Relaxed point defects in Pb2Ti3O8 (C2/m)

Each is one defect in a periodic cell, named by the atoms that it adds and removes. Nearby atoms may have rearranged, and its site needn't be the most stable one. Unless it was free, the lattice is the bulk crystal's, which may come from another functional.

O in place of one Ti atom (O41Pb10Ti14, charge -2), loosely relaxed in r2SCAN+rVV10:
65
Lattice="-7.8604 -2.9997 4.7953 2.5996 -2.9997 9.6759 -6.1068 8.9991 -0.0285" pbc="T T T"
Ti -6.077 8.904 0.033
O -1.523 1.424 0.546
O -5.673 2.944 1.895
O -5.66 5.935 2.173
O -2.145 2.95 2.266
Ti -6.879 4.554 2.362
Ti -7.019 7.509 2.401
O -8.188 5.902 2.603
O -2.253 -0.304 2.991
Pb -4.057 2.922 3.949
Pb -9.985 6.058 3.991
O -6.759 -1.613 4.296
O -0.295 -1.31 4.268
O -6.36 1.66 4.29
O -6.399 4.307 4.278
Ti -1.633 0.1 4.754
Ti -7.761 3.027 4.82
O -3.079 1.311 5.317
O -8.901 1.556 5.298
O -9.084 4.384 5.262
O -3.299 4.666 5.331
O -2.86 -1.45 5.372
Pb -5.498 -0.06 5.606
Pb -11.729 3.038 5.556
Pb -5.594 6.014 5.65
O -7.349 -3.294 6.625
O -8.986 -0.991 6.615
O -1.388 0.02 6.782
O -7.517 3.065 6.787
Ti -2.569 -1.587 7.224
Ti -8.428 1.296 7.171
Ti -2.634 1.519 7.23
Ti -2.756 4.455 7.168
Ti -8.82 4.554 7.242
O -7.463 5.951 7.171
O -6.857 0.504 7.349
O -3.902 -2.955 7.357
O -3.975 2.947 7.401
O -10.171 3.171 7.643
O -3.864 -0.043 7.728
O -3.981 5.954 7.735
Pb -5.993 -2.887 8.754
Pb 0.29 0.181 8.815
Pb -5.773 2.918 8.833
O -8.669 1.544 9.037
O -2.203 1.377 9.104
O -8.443 4.317 9.137
O -2.119 -1.343 9.171
O -8.144 -1.663 9.394
Ti -9.853 3.047 9.503
Ti -3.48 -0.072 9.643
O -11.125 4.371 10.134
O -4.789 -1.364 10.194
O -4.716 1.355 10.175
O -4.923 4.668 10.161
Pb -7.416 0.15 10.414
Pb -1.238 -3.057 10.492
O -9.393 2.989 11.491
O -9.315 0.024 11.793
O -3.167 -3.086 11.901
Ti -4.472 -4.479 12.063
Ti -4.376 -1.576 12.072
O -5.682 -2.967 12.238
O -5.575 -0.06 12.597
O -10.125 1.609 13.868

O in place of one Ti atom (O41Pb10Ti14, charge -4), loosely relaxed in r2SCAN+rVV10:
65
Lattice="-7.8604 -2.9997 4.7953 2.5996 -2.9997 9.6759 -6.1068 8.9991 -0.0285" pbc="T T T"
O -1.1 1.332 1.041
O -5.741 2.928 1.926
O -5.693 5.861 2.233
Ti -6.991 4.531 2.407
Ti -6.916 7.471 2.404
O -2.342 3.271 2.61
O -8.247 5.899 2.615
O -2.164 -0.337 3.051
Pb -3.973 2.955 4.024
Pb -10.017 6.146 4.037
O -6.746 -1.609 4.27
O -0.238 -1.397 4.327
O -6.611 1.598 4.307
O -6.516 4.317 4.278
Ti -1.57 0.063 4.778
Ti -7.85 3.02 4.868
O -2.916 1.35 5.336
O -9.142 4.451 5.304
O -3.081 4.657 5.308
O -2.845 -1.402 5.418
O -9.107 1.709 5.394
Pb -5.717 -0.031 5.641
Pb -11.76 3.118 5.62
Pb -5.565 5.923 5.651
O -7.244 -3.475 6.611
O -7.432 3.186 6.735
O -1.324 0.024 6.852
O -7.215 0.331 7.191
Ti -2.614 1.539 7.237
Ti -2.616 4.46 7.228
Ti -8.718 4.584 7.248
O -7.397 6.032 7.153
Ti -2.558 -1.551 7.258
Ti -8.755 1.291 7.262
O -3.839 -2.929 7.407
O -3.901 2.976 7.354
O -3.849 0.01 7.741
O -9.999 3.173 7.708
O -3.879 5.904 7.66
Pb -5.963 -2.939 8.743
Pb 0.202 0.26 8.8
Pb -5.776 2.94 8.806
O -2.126 -1.306 9.212
O -2.227 1.422 9.161
O -8.394 1.716 9.154
O -8.308 4.43 9.169
O 0.805 -1.881 9.436
O -8.033 -1.758 9.406
Ti -9.666 3.066 9.595
Ti 2.469 -2.991 9.716
Ti -3.494 -0.033 9.675
O -11.049 4.368 10.14
O -4.834 -1.339 10.167
O -4.779 1.356 10.174
O -4.911 4.58 10.192
Pb -7.336 0.083 10.407
Pb -1.171 -2.978 10.575
O -9.281 3.046 11.543
O -3.212 -3.03 11.917
O -9.204 -0.008 11.863
Ti -4.486 -4.453 12.053
Ti -4.437 -1.567 12.07
O -5.744 -2.977 12.191
O -5.662 -0.037 12.58
O -10.102 1.642 13.866

O in place of one Ti atom (O41Pb10Ti14, charge -6), loosely relaxed in r2SCAN+rVV10:
65
Lattice="-7.8604 -2.9997 4.7953 2.5996 -2.9997 9.6759 -6.1068 8.9991 -0.0285" pbc="T T T"
Ti -0.166 0.093 0.14
O -0.72 0.468 1.878
O -5.715 2.946 1.93
O -5.662 5.846 2.24
Ti -6.846 7.6 2.347
Ti -6.959 4.571 2.418
O -2.269 3.17 2.483
O -8.181 5.942 2.63
O -2.511 -0.556 3.181
Pb -3.979 2.992 3.95
Pb -9.937 6.293 3.959
O -0.234 -1.258 4.238
O -6.829 -1.56 4.31
O -6.514 1.634 4.313
O -6.446 4.327 4.3
Ti -1.729 0.076 4.779
Ti -7.824 3.067 4.859
O -3.188 4.734 5.228
O -3.077 1.309 5.324
O -9.082 4.49 5.306
O -8.98 1.674 5.386
O -2.802 -1.458 5.516
Pb -5.667 -0.017 5.622
Pb -11.758 3.319 5.612
Pb -5.554 6.029 5.604
O -12.83 5.151 6.482
O -7.387 3.206 6.749
O -1.388 0.081 6.854
O -7.177 0.33 7.188
Ti -8.73 1.279 7.247
Ti -2.761 4.494 7.18
O -7.363 6.034 7.19
Ti -2.644 1.545 7.276
O -4.001 2.996 7.292
Ti -8.668 4.569 7.266
Ti -2.531 -1.576 7.366
O -3.805 -2.945 7.509
O -3.932 6.002 7.562
O -9.978 3.158 7.663
O -3.905 -0.027 7.761
Pb -6.048 -2.839 8.616
Pb -5.798 2.892 8.806
Pb 0.24 0.183 8.88
O -2.352 1.493 9.122
O -2.097 -1.237 9.242
O -8.479 1.655 9.16
O -8.264 4.376 9.167
O 0.814 -1.858 9.396
O -8.22 -1.682 9.418
Ti -9.675 3.117 9.58
Ti -3.53 -0.021 9.685
O -11.046 4.457 10.072
O -4.881 4.498 10.124
O -4.811 -1.332 10.197
O -4.806 1.347 10.215
Pb -7.417 0.062 10.464
Pb -0.856 -2.902 10.577
O -9.33 3.069 11.501
O -9.31 0.03 11.79
O -3.214 -3.033 11.943
Ti -4.536 -4.43 12.025
Ti -4.375 -1.565 12.084
O -5.744 -2.94 12.21
O -5.629 -0.014 12.624
O -10.236 1.676 13.752

O in place of one Ti atom (O41Pb10Ti14, charge +3, atomic moments summing to 0.9 μB), loosely relaxed in r2SCAN+rVV10:
65
Lattice="-7.8604 -2.9997 4.7953 2.5996 -2.9997 9.6759 -6.1068 8.9991 -0.0285" pbc="T T T"
O -6.372 8.62 0.43
O -2.248 1.429 0.707
O 0.044 -0.091 1.773
O -5.761 3.114 1.923
O -6.088 6.048 2.049
Ti -7.107 4.458 2.317
Ti -1.279 1.697 2.359
O -8.606 5.909 2.626
Ti -7.361 7.313 2.557
O -2.504 -0.138 2.797
O -2.29 3.233 2.78
Pb -10.291 5.95 4.046
O -0.798 1.289 4.124
O -5.836 -1.666 4.176
Pb -4.087 3.214 4.238
O -6.73 4.453 4.239
O -0.739 -1.419 4.286
O -6.536 1.709 4.317
Ti -7.881 2.971 4.712
Ti -2.09 0.035 4.764
O -3.297 -1.461 5.335
O -9.302 1.746 5.334
O -9.251 4.46 5.33
O -3.304 1.339 5.353
Pb -5.718 6.052 5.554
Pb -5.579 -0.001 5.71
Pb -11.733 2.926 5.739
O -1.498 -0.059 6.607
O -7.475 3.046 6.652
O -7.801 -0.11 6.77
O -7.462 6.052 6.969
Ti -8.695 4.581 7.125
Ti -2.665 -1.541 7.247
Ti -8.786 1.516 7.189
Ti -2.554 1.598 7.255
O -3.845 -3.034 7.544
O -3.709 3.091 7.473
O -3.883 -0.052 7.764
O -9.792 3.132 7.855
Pb -5.851 2.947 8.634
Pb 0.29 0.092 8.735
Pb -5.557 -3.181 9.006
O -7.976 1.669 8.992
O -2.15 -1.36 9.122
O -2.17 1.344 9.133
O -7.814 4.434 9.223
Ti -3.555 0.026 9.639
Ti -9.259 2.986 9.777
O -4.942 1.26 10.116
O -4.889 4.844 10.095
O -4.69 -1.468 10.203
O -10.487 1.647 10.191
O -10.423 4.438 10.229
Pb -7.318 -0.21 10.256
Pb -1.303 -2.858 10.429
O -8.823 2.968 11.641
O -9.102 -0.208 11.697
O -2.816 -2.813 11.885
Ti -4.244 -1.598 12.091
Ti -10.294 1.471 12.115
Ti -4.206 -4.567 12.21
O -5.368 -3.096 12.417
O -11.396 2.973 12.391
O -5.682 -0.088 12.506
O -9.273 1.497 13.772

O in place of one Ti atom (O41Pb10Ti14, charge +1, atomic moments summing to 0.9 μB), loosely relaxed in r2SCAN+rVV10:
65
Lattice="-7.8604 -2.9997 4.7953 2.5996 -2.9997 9.6759 -6.1068 8.9991 -0.0285" pbc="T T T"
O -6.434 8.497 0.403
O -2.067 1.53 0.688
O 0.008 -0.107 1.797
O -5.774 3.1 1.935
O -6.012 6.028 2.17
Ti -1.166 1.631 2.313
Ti -7.105 4.462 2.334
O -8.57 5.954 2.615
Ti -7.266 7.341 2.557
O -2.247 3.171 2.802
O -2.448 -0.084 2.897
Pb -10.236 5.979 4.037
O -5.823 -1.675 4.16
O -0.695 1.293 4.177
Pb -4.045 3.197 4.201
O -0.698 -1.404 4.337
O -6.602 1.7 4.313
O -6.738 4.438 4.267
Ti -7.949 2.997 4.718
Ti -2.022 0.072 4.758
O -3.291 -1.432 5.332
O -9.339 1.719 5.328
O -9.293 4.439 5.308
O -3.276 1.364 5.37
Pb -5.721 6.019 5.561
Pb -5.545 0.024 5.672
Pb -11.698 2.975 5.705
O -7.519 3.027 6.632
O -1.51 -0.05 6.656
O -7.72 -0.091 6.81
O -7.486 6.044 6.947
Ti -8.798 1.476 7.193
Ti -8.718 4.547 7.195
Ti -2.651 -1.541 7.258
Ti -2.554 1.601 7.271
O -3.871 -3.032 7.525
O -3.706 3.112 7.516
O -3.916 -0.026 7.774
O -9.891 3.063 7.799
Pb 0.305 0.091 8.736
Pb -5.833 2.949 8.65
Pb -5.578 -3.142 8.991
O -8.03 1.655 8.998
O -7.986 4.34 9.017
O -2.159 -1.345 9.108
O -2.172 1.354 9.141
Ti -3.543 0.009 9.637
Ti -9.306 2.999 9.733
O -4.897 1.32 10.128
O -4.724 -1.437 10.191
O -10.546 1.64 10.189
O -10.497 4.433 10.208
O -5.054 4.731 10.209
Pb -7.316 -0.167 10.271
Pb -1.188 -2.951 10.422
O -8.822 3.004 11.577
O -9.112 -0.202 11.685
O -2.892 -2.817 11.905
Ti -4.238 -1.607 12.099
Ti -10.3 1.494 12.107
Ti -4.201 -4.532 12.194
O -5.41 -3.103 12.393
O -11.39 2.986 12.395
O -5.72 -0.027 12.507
O -9.208 1.524 13.706

O in place of one Ti atom (O41Pb10Ti14, charge -1, atomic moments summing to 0.9 μB), loosely relaxed in r2SCAN+rVV10:
65
Lattice="-7.8604 -2.9997 4.7953 2.5996 -2.9997 9.6759 -6.1068 8.9991 -0.0285" pbc="T T T"
Ti -6.013 8.841 0.02
O -1.556 1.321 0.604
O -1.19 1.883 1.78
O -5.656 2.937 1.909
O -2.087 2.856 2.177
O -5.624 5.946 2.209
Ti -6.839 4.564 2.371
Ti -6.989 7.511 2.416
O -8.153 5.905 2.613
O -2.229 -0.303 3
Pb -4.138 2.906 3.967
Pb -9.96 6.082 3.981
O -6.836 -1.584 4.314
O -0.281 -1.292 4.277
O -6.371 1.651 4.298
O -6.37 4.281 4.279
Ti -1.626 0.108 4.756
Ti -7.795 3.022 4.798
O -3.088 1.306 5.341
O -8.966 1.601 5.312
O -9.065 4.41 5.264
O -3.318 4.664 5.327
O -2.838 -1.445 5.383
Pb -5.537 -0.089 5.59
Pb -11.689 3.058 5.572
Pb -5.594 6.003 5.655
O -7.318 -3.302 6.629
O -1.351 0.032 6.791
O -7.483 3.097 6.782
Ti -2.725 4.452 7.142
Ti -2.582 -1.568 7.224
Ti -8.442 1.447 7.197
Ti -2.645 1.536 7.222
Ti -8.802 4.589 7.239
O -7.463 5.97 7.187
O -7 0.446 7.269
O -3.902 -2.945 7.367
O -3.954 2.953 7.428
O -10.124 3.146 7.626
O -3.842 -0.028 7.747
O -3.976 5.935 7.741
Pb -6.015 -2.865 8.765
Pb 0.153 0.154 8.773
Pb -5.728 2.936 8.878
O -2.115 1.363 9.101
O -8.692 1.547 9.062
O -8.465 4.328 9.143
O -2.078 -1.336 9.183
O -8.173 -1.64 9.362
Ti -9.879 3.062 9.509
Ti -3.449 -0.057 9.665
O -11.149 4.369 10.136
O -4.752 -1.354 10.191
O -4.646 1.383 10.174
O -4.877 4.646 10.161
Pb -7.429 0.156 10.391
Pb -1.322 -3.099 10.5
O -9.412 3.005 11.479
O -9.305 0.025 11.762
O -3.188 -3.096 11.913
Ti -4.522 -4.471 12.071
Ti -4.406 -1.584 12.061
O -5.718 -2.955 12.215
O -5.567 -0.046 12.588
O -10.058 1.61 13.841

O in place of one Ti atom (O41Pb10Ti14, charge -3, atomic moments summing to 0.9 μB), loosely relaxed in r2SCAN+rVV10:
65
Lattice="-7.8604 -2.9997 4.7953 2.5996 -2.9997 9.6759 -6.1068 8.9991 -0.0285" pbc="T T T"
O -5.745 2.92 1.931
O -5.669 5.821 2.288
Ti -6.969 4.51 2.411
Ti -6.899 7.426 2.419
O -2.409 3.273 2.502
O -8.22 5.916 2.579
O -2.102 -0.296 2.996
Pb -4.002 2.942 3.987
Pb -10.017 6.149 4.001
O -6.735 -1.596 4.306
O -0.235 -1.382 4.327
O -6.661 1.594 4.3
O -6.555 4.312 4.286
Ti -1.547 0.083 4.751
Ti -13.896 5.907 4.846
Ti -7.894 3.019 4.856
O -2.912 1.355 5.331
O -9.213 1.738 5.335
O -9.173 4.466 5.291
O -3.146 4.655 5.313
O -2.83 -1.394 5.39
Pb -5.703 0.02 5.636
Pb -5.569 5.917 5.646
Pb -11.719 3.131 5.684
O -8.703 -1.636 6.059
O -13.231 5.409 6.588
O -7.495 3.157 6.724
O -1.311 0.031 6.828
O -7.283 0.336 7.12
O -7.41 6.012 7.15
Ti -2.56 -1.55 7.226
Ti -8.808 1.313 7.215
Ti -2.603 1.538 7.217
Ti -2.622 4.458 7.187
Ti -8.74 4.594 7.231
O -3.853 -2.911 7.392
O -3.892 2.97 7.407
O -3.82 0.008 7.737
O -10.055 3.19 7.687
O -3.895 5.917 7.728
Pb -5.947 -2.941 8.749
Pb 0.073 0.218 8.834
Pb -5.747 2.986 8.829
O -2.126 1.386 9.142
O -8.499 1.68 9.108
O -2.097 -1.319 9.208
O -8.374 4.419 9.166
O -8.031 -1.72 9.367
Ti -9.727 3.065 9.568
Ti -3.482 -0.029 9.684
O 0.976 -1.822 9.854
O -4.712 1.388 10.143
O -4.818 -1.332 10.157
O -11.092 4.366 10.155
O -4.824 4.604 10.186
Pb -7.345 0.118 10.372
Pb -1.325 -3.021 10.576
O -9.317 3.046 11.514
O -9.211 0.014 11.815
O -3.233 -3.04 11.905
Ti -4.541 -4.463 12.061
Ti -4.493 -1.568 12.072
O -5.763 -2.989 12.206
O -5.678 -0.033 12.554
O -10.006 1.654 13.831

O in place of one Ti atom (O41Pb10Ti14, charge -5, atomic moments summing to 0.9 μB), loosely relaxed in r2SCAN+rVV10:
65
Lattice="-7.8604 -2.9997 4.7953 2.5996 -2.9997 9.6759 -6.1068 8.9991 -0.0285" pbc="T T T"
Ti -0.126 0.051 0.083
O -0.416 0.533 1.939
O -5.731 2.949 1.924
O -5.665 5.858 2.238
Ti -6.969 4.569 2.416
Ti -6.853 7.568 2.368
O -2.271 3.16 2.488
O -8.182 5.966 2.643
O -2.371 -0.423 3.093
Pb -3.981 2.977 3.943
Pb -9.963 6.219 3.992
O -0.225 -1.277 4.249
O -6.796 -1.58 4.301
O -6.554 1.631 4.311
O -6.471 4.329 4.292
Ti -1.681 0.093 4.768
Ti -7.839 3.059 4.858
O -3.208 4.726 5.236
O -3.032 1.327 5.322
O -9.119 4.481 5.288
O -9.041 1.692 5.373
O -2.8 -1.437 5.456
Pb -5.68 -0.012 5.635
Pb -11.773 3.225 5.568
Pb -5.561 6.01 5.611
O -12.928 5.196 6.446
O -7.419 3.217 6.737
O -1.387 0.068 6.857
O -7.185 0.376 7.182
Ti -8.752 1.296 7.242
Ti -2.762 4.475 7.161
Ti -8.707 4.581 7.249
O -7.388 6.037 7.181
Ti -2.545 -1.561 7.322
Ti -2.627 1.533 7.26
O -3.995 2.986 7.308
O -3.833 -2.925 7.449
O -3.94 5.993 7.61
O -10.012 3.16 7.654
O -3.897 -0.01 7.753
Pb -5.994 -2.843 8.714
Pb -5.795 2.92 8.804
Pb 0.253 0.118 8.917
O -2.312 1.475 9.134
O -8.314 4.391 9.148
O -2.128 -1.269 9.231
O -8.499 1.669 9.152
O -8.142 -1.695 9.476
O 0.848 -1.891 9.571
Ti -9.696 3.107 9.565
Ti -3.526 -0.02 9.682
O -11.065 4.451 10.094
O -4.838 -1.321 10.192
O -4.794 1.371 10.2
O -4.875 4.533 10.17
Pb -0.984 -2.962 10.543
Pb -7.401 0.104 10.475
O -9.344 3.067 11.492
O -9.307 0.03 11.795
O -3.221 -3.022 11.935
Ti -4.521 -4.437 12.03
Ti -4.403 -1.563 12.091
O -5.746 -2.95 12.224
O -5.64 0 12.607
O -10.205 1.651 13.743

O in place of one Pb atom (O41Pb9Ti15, charge +2, atomic moments summing to 1.8 μB), loosely relaxed in r2SCAN+rVV10:
65
Lattice="-7.8604 -2.9997 4.7953 2.5996 -2.9997 9.6759 -6.1068 8.9991 -0.0285" pbc="T T T"
O -1.515 1.334 0.462
O -5.72 2.868 1.87
O -5.846 5.974 2.07
Ti -7.06 7.395 2.328
Ti -7.109 4.483 2.35
O -2.187 3.043 2.52
O -8.35 5.882 2.476
O -2.357 -0.023 2.793
Pb -4.05 3.113 4.005
Pb -10.126 5.919 4.012
O -0.713 -1.412 4.2
O -0.68 1.332 4.227
O -6.504 4.407 4.248
O -6.588 -1.709 4.414
O -6.357 1.679 4.406
Ti -1.953 -0.028 4.732
Ti -7.72 3.079 4.911
O -3.233 1.344 5.325
O -9.075 1.66 5.317
O -3.071 4.836 5.323
O -3.197 -1.379 5.365
O -9.05 4.373 5.366
Pb -5.59 6.188 5.507
Pb -11.764 3.133 5.64
Pb -5.524 -0.085 5.788
O -1.425 0.057 6.634
O -7.67 -3.052 6.669
O -7.388 2.973 6.771
O -7.533 -0.051 7.045
O -7.397 6.037 7.03
Ti -8.787 1.416 7.133
Ti -2.643 1.567 7.121
Ti -2.612 -1.595 7.232
Ti -8.771 -1.447 7.176
Ti -2.73 4.449 7.199
O -3.94 3.023 7.312
Ti -8.683 4.597 7.255
O -3.779 -3.021 7.408
O -3.894 6.097 7.666
O -3.814 0.007 7.777
O -9.865 3.002 7.765
Pb 0.367 0.087 8.82
Pb -5.82 2.861 8.81
O -2.171 1.443 9.144
O -2.108 -1.37 9.162
O -8.222 1.546 9.193
O -8.169 4.362 9.189
O -5.099 -2.991 9.542
Ti -3.299 0.099 9.626
Ti -9.373 2.871 9.634
Ti -3.699 5.95 9.599
O -5.09 4.681 10.101
O -4.799 -4.166 10.177
O -4.749 -1.834 10.191
O -4.859 1.104 10.171
Pb -7.356 -0.292 10.403
Pb -1.132 -2.985 10.495
O -9.268 3.103 11.553
O -9.28 0.037 11.762
O -2.938 -3.04 12.039
Ti -4.254 -4.43 12.297
Ti -4.201 -1.584 12.319
O -5.479 -2.978 12.461
O -5.548 -0.098 12.609
O -10.277 1.578 13.91

O in place of one Pb atom (O41Pb9Ti15, charge +4, atomic moments summing to 1.8 μB), loosely relaxed in r2SCAN+rVV10:
65
Lattice="-7.8604 -2.9997 4.7953 2.5996 -2.9997 9.6759 -6.1068 8.9991 -0.0285" pbc="T T T"
O -1.735 1.271 0.444
O 0.054 -0.052 1.813
O -5.74 2.925 1.867
O -5.911 5.997 2.028
Ti -7.13 7.387 2.322
Ti -0.985 1.558 2.371
Ti -7.127 4.476 2.367
O -2.202 3.101 2.491
O -8.388 5.852 2.492
O -2.508 -0.033 2.726
O -8.106 2.882 2.969
Pb -4.063 3.119 4.007
Pb -10.095 5.839 4.066
O -0.811 -1.393 4.153
O -0.822 1.349 4.193
O -6.444 4.412 4.212
O -6.665 -1.7 4.412
O -6.284 1.663 4.39
Ti -2.048 -0.025 4.732
Ti -7.615 3.051 4.939
O -8.977 1.695 5.345
O -3.001 4.833 5.303
O -3.211 -1.418 5.396
O -3.31 1.315 5.357
O -8.897 4.378 5.414
Pb -5.571 6.254 5.46
Pb -11.822 3.167 5.664
Pb -5.531 -0.128 5.826
O -1.44 0.074 6.599
O -7.242 2.967 6.838
O -7.571 -0.098 7.038
Ti -2.663 1.545 7.131
O -7.326 6.078 7.053
Ti -2.574 -1.607 7.243
Ti -8.761 1.421 7.157
Ti -2.76 4.442 7.181
O -3.998 3.016 7.326
Ti -8.603 4.622 7.266
O -3.712 -3.034 7.442
O -3.892 6.127 7.616
O -3.78 -0.04 7.8
O -9.757 3.043 7.808
Pb 0.383 0.155 8.836
Pb -5.812 2.839 8.816
O -2.16 1.444 9.149
O -2.041 -1.394 9.244
O -8.113 1.574 9.201
O -8.045 4.392 9.261
O -5.045 -3.001 9.545
Ti -3.704 5.981 9.54
Ti -3.273 0.093 9.632
Ti -9.312 2.877 9.672
O -5.275 4.686 10.043
O -4.883 1.123 10.119
O -4.758 -4.185 10.185
O -4.737 -1.846 10.193
Pb -7.389 -0.337 10.382
Pb -1.092 -2.969 10.479
O -9.237 3.077 11.593
O -9.335 0.032 11.751
O -2.875 -3.037 11.93
Ti -4.22 -4.429 12.258
Ti -4.177 -1.579 12.31
O -5.429 -2.969 12.472
O -10.416 1.554 13.923

O in place of one Pb atom (O41Pb9Ti15, charge -2), loosely relaxed in r2SCAN+rVV10:
65
Lattice="-7.8604 -2.9997 4.7953 2.5996 -2.9997 9.6759 -6.1068 8.9991 -0.0285" pbc="T T T"
O -1.291 1.402 0.47
O -5.709 3.074 1.882
O -5.811 6.024 2.145
Ti -7.072 4.556 2.359
Ti -7.032 7.463 2.413
O -2.148 3.027 2.541
O -8.331 5.986 2.499
O -2.244 0.019 2.855
Pb -4.032 3.085 4.004
Pb -10.133 5.928 4.028
O -6.559 4.417 4.226
O -6.492 -1.682 4.34
O -0.708 -1.428 4.292
O -6.405 1.721 4.302
Ti -1.936 0.009 4.772
Ti -7.691 3.021 4.852
O -3.2 1.38 5.326
O -9.068 1.621 5.315
O -3.24 -1.321 5.353
O -9.1 4.34 5.359
O -2.996 4.708 5.36
Pb -11.787 3.004 5.629
Pb -5.474 6.168 5.558
Pb -5.535 0.01 5.671
O -7.581 -3.016 6.737
O -1.454 0.05 6.695
O -7.398 2.952 6.73
O -7.474 -0.035 7.091
O -7.512 6.062 7.069
Ti -8.704 -1.455 7.224
Ti -8.743 1.44 7.178
Ti -2.638 4.443 7.224
Ti -8.782 4.62 7.219
Ti -2.691 -1.578 7.255
Ti -2.608 1.559 7.258
O -3.881 -3.014 7.406
O -3.886 3.052 7.378
O -3.927 0.07 7.734
O -9.899 2.96 7.743
O -3.822 6.02 7.715
Pb -5.814 2.999 8.8
Pb 0.408 0.052 8.851
O -8.478 -1.642 9.085
O -2.224 -1.301 9.105
O -2.251 1.426 9.124
O -8.21 1.582 9.147
O -8.174 4.33 9.109
O -5.836 -4.259 9.518
Ti -3.59 -0.028 9.644
Ti -3.563 5.97 9.641
Ti -9.415 2.96 9.651
O -4.891 4.679 10.122
O -4.747 -1.378 10.233
O -4.911 1.319 10.159
O -10.73 4.423 10.191
Pb -1.193 -2.935 10.419
Pb -7.288 -0.204 10.372
O -9.149 3.051 11.572
O -9.211 0.004 11.827
O -3.005 -2.956 11.964
Ti -4.336 -1.518 12.039
Ti -4.231 -4.393 12.171
O -5.529 -3.003 12.353
O -5.614 -0.036 12.569
O -10.085 1.611 13.952

O in place of one Pb atom (O41Pb9Ti15, charge -4), loosely relaxed in r2SCAN+rVV10:
65
Lattice="-7.8604 -2.9997 4.7953 2.5996 -2.9997 9.6759 -6.1068 8.9991 -0.0285" pbc="T T T"
O -1.3 1.405 0.319
O -5.692 3.082 1.887
O -5.787 6.028 2.035
Ti -7.155 7.515 2.23
Ti -0.954 1.523 2.291
O -2.185 3.042 2.394
Ti -6.951 4.585 2.383
O -8.327 5.984 2.426
O -2.19 0.017 2.71
Pb -3.93 2.997 4.031
Pb -10.009 6.009 4.038
O -0.678 -1.491 4.095
O -6.523 4.445 4.219
O -6.395 -1.755 4.292
O -6.301 1.733 4.329
Ti -7.658 3.025 4.811
Ti -1.402 -0.015 5.032
O -9.037 1.657 5.245
O -9.029 4.36 5.31
O -2.974 4.659 5.309
O -2.994 -1.33 5.361
O -3.025 1.335 5.353
Pb -11.78 2.967 5.526
Pb -5.23 6.666 5.511
Pb -5.522 -0.059 5.606
O -7.575 -2.986 6.626
O -7.4 2.951 6.723
O -7.488 -0.045 6.913
O -1.67 0.013 6.977
Ti -8.699 1.41 7.119
O -7.473 6.056 7.095
Ti -2.698 -1.639 7.248
Ti -2.776 1.564 7.232
Ti -8.752 4.568 7.185
O -3.905 -3.089 7.33
O -3.961 3.087 7.307
O -3.786 6.064 7.628
O -9.918 2.978 7.681
O -4.137 0.108 7.773
Pb -5.844 2.919 8.807
O -8.539 -1.495 8.924
O -8.24 1.553 9.045
O -2.355 -1.343 9.125
O -8.165 4.289 9.078
O -2.387 1.423 9.167
Ti -3.652 -0.002 9.616
Ti -9.443 2.913 9.589
O -4.879 4.67 9.993
O -4.988 1.255 10.22
O -10.704 4.376 10.179
Pb -1.161 -2.923 10.284
O -4.791 -1.406 10.3
Pb -7.123 -0.504 10.442
O -7.485 -3.044 10.641
O -9.095 2.918 11.547
O -2.913 -2.985 11.893
O -9.262 -0.065 11.89
Ti -4.167 -4.453 11.988
Ti -10.43 1.418 11.992
Ti -4.232 -1.545 12.07
O -5.362 -3.025 12.473
O -5.569 -0.097 12.595
Pb -7.411 -2.894 13.446
O -10.111 1.58 13.897
Ti -5.231 -5.949 14.375

O in place of one Pb atom (O41Pb9Ti15, charge +1, atomic moments summing to 0.9 μB), loosely relaxed in r2SCAN+rVV10:
65
Lattice="-7.8604 -2.9997 4.7953 2.5996 -2.9997 9.6759 -6.1068 8.9991 -0.0285" pbc="T T T"
O -1.316 1.355 0.499
O -5.798 5.937 2.124
Ti -7.101 4.5 2.341
Ti -6.995 7.403 2.377
O -2.137 2.988 2.543
O -8.312 5.925 2.48
O -2.211 -0.03 2.85
Pb -4.02 3.103 3.985
Pb -10.138 5.956 3.985
O -6.548 4.401 4.25
O -0.638 -1.446 4.27
O -6.496 -1.712 4.39
O -6.399 1.706 4.385
Ti -1.866 -0.044 4.745
Ti -7.783 3.09 4.885
O -3.18 -1.35 5.344
O -3.164 1.375 5.299
O -9.086 1.623 5.305
O -9.135 4.351 5.336
O -3.098 4.809 5.32
Pb -11.736 3.1 5.629
Pb -5.612 6.101 5.567
Pb -5.512 -0.039 5.738
O -7.573 -3.074 6.711
O -1.434 0.045 6.686
O -7.439 2.987 6.749
O -7.461 6.02 7.032
O -7.474 -0.037 7.077
Ti -8.755 1.392 7.123
Ti -2.631 1.57 7.104
Ti -2.665 -1.6 7.23
Ti -8.694 -1.487 7.226
Ti -2.701 4.459 7.219
Ti -8.77 4.601 7.247
O -3.927 3.037 7.348
O -3.862 -3.01 7.365
O -3.879 0.063 7.726
O -9.925 2.94 7.72
O -3.876 6.08 7.718
Pb -5.799 2.91 8.813
Pb 0.375 0.013 8.88
O -8.443 -1.674 9.08
O -2.25 -1.356 9.115
O -2.183 1.435 9.128
O -8.312 4.355 9.126
O -8.23 1.558 9.165
O -5.205 -2.988 9.552
Ti -3.349 0.12 9.576
Ti -9.414 2.853 9.587
Ti -3.628 5.934 9.661
O -4.896 1.163 10.147
O -4.905 4.616 10.125
O -4.88 -4.149 10.175
O -4.847 -1.827 10.185
Pb -7.329 -0.226 10.419
Pb -1.201 -2.984 10.48
O -3.176 -0.122 11.51
O -9.294 3.122 11.508
O -9.275 0.043 11.753
O -3.004 -3.014 12.051
Ti -4.275 -4.427 12.308
Ti -4.242 -1.58 12.305
O -5.529 -2.984 12.479
O -5.585 -0.073 12.593
O -10.132 1.611 13.881
